Relaxed structures from a DFT study of gaseous SnCl2(NHMe2); name: dichloro(dimethylamine)tin

They can include metastable forms and fragments. An ion may have rearranged or come apart. Learned potentials proposed many of the starting structures.

The neutral form of SnCl2(NHMe2) (2 C, 2 Cl, 7 H, 1 N and 1 Sn atoms, singlet), relaxed in ωB97X-D3(BJ):
13
pbc="F F F"
Sn -1.724 1.168 0.83
Cl -1.517 -0.185 2.806
Cl -3.164 -0.336 -0.37
C 0.154 -0.016 -1.459
N 0.011 -0.154 -0.001
C 1.269 0.077 0.725
H 0.936 -0.687 -1.852
H -0.806 -0.247 -1.939
H 0.432 1.023 -1.694
H -0.346 -1.081 0.22
H 1.101 -0.089 1.797
H 1.586 1.12 0.569
H 2.069 -0.592 0.368

The cation of SnCl2(NHMe2) (2 C, 2 Cl, 7 H, 1 N and 1 Sn atoms, charge +1, doublet), relaxed in ωB97X-D3(BJ):
13
pbc="F F F"
Sn 1.854 -1.025 -0.004
Cl 0.582 -2.903 -0.276
Cl 2.559 -0.695 2.143
C -0.761 0.233 1.01
N 0.228 0.479 -0.08
C -0.41 0.501 -1.427
H -1.214 -0.756 0.861
H -1.544 1.005 0.977
H -0.251 0.265 1.982
H 0.661 1.388 0.088
H -1.214 1.251 -1.448
H -0.833 -0.491 -1.635
H 0.341 0.75 -2.19

The anion of SnCl2(NHMe2) (2 C, 2 Cl, 7 H, 1 N and 1 Sn atoms, charge -1, doublet), relaxed in ωB97X-D3(BJ):
13
pbc="F F F"
Sn 1.711 0.211 -1.644
Cl 1.67 -2.724 -0.922
Cl 0.746 2.621 -1.307
C -1.289 -0.088 -0.469
N 0.083 -0.302 -0.013
C 0.359 0.301 1.29
H -1.444 -0.644 -1.405
H -1.44 0.984 -0.667
H -2.024 -0.433 0.283
H 0.312 -1.303 -0.005
H 0.31 1.396 1.197
H 1.373 0.018 1.606
H -0.366 -0.038 2.055

The neutral form of SnCl(NHMe2) (2 C, 1 Cl, 7 H, 1 N and 1 Sn atoms, doublet), relaxed in ωB97X-D3(BJ):
12
pbc="F F F"
Sn -2.095 -0.504 1.157
Cl -2.253 1.898 1.458
C 0.951 -1.084 0.331
N 0.021 0.048 0.289
C -0.089 0.647 -1.049
H 1.036 -1.447 1.357
H 0.555 -1.891 -0.29
H 1.943 -0.81 -0.043
H 0.314 0.768 0.943
H -0.505 -0.095 -1.733
H -0.767 1.498 -0.997
H 0.887 0.972 -1.423

The cation of SnCl(NHMe2) (2 C, 1 Cl, 7 H, 1 N and 1 Sn atoms, charge +1, singlet), relaxed in ωB97X-D3(BJ):
12
pbc="F F F"
Sn 0.491 -2.24 0.507
Cl 1.897 -2.427 -1.31
C 0.07 0.812 1.23
N 0.302 -0.022 0.027
C -0.785 0.116 -0.974
H -0.053 1.861 0.954
H 0.916 0.719 1.913
H -0.837 0.472 1.733
H 1.175 0.259 -0.415
H -0.924 1.164 -1.25
H -0.531 -0.457 -1.867
H -1.719 -0.256 -0.547

The anion of SnCl(NHMe2) (2 C, 1 Cl, 7 H, 1 N and 1 Sn atoms, charge -1, triplet), relaxed in ωB97X-D3(BJ):
12
pbc="F F F"
Sn -3.54 1.406 1.11
Cl -1.54 0.493 2.354
C 1.238 -0.854 0.347
N 0.027 -0.737 -0.448
C -0.018 0.534 -1.156
H 1.209 -1.779 0.928
H 2.111 -0.897 -0.316
H 1.376 -0.015 1.048
H -0.761 -0.753 0.192
H 0.77 0.559 -1.918
H -0.985 0.642 -1.652
H 0.115 1.401 -0.489
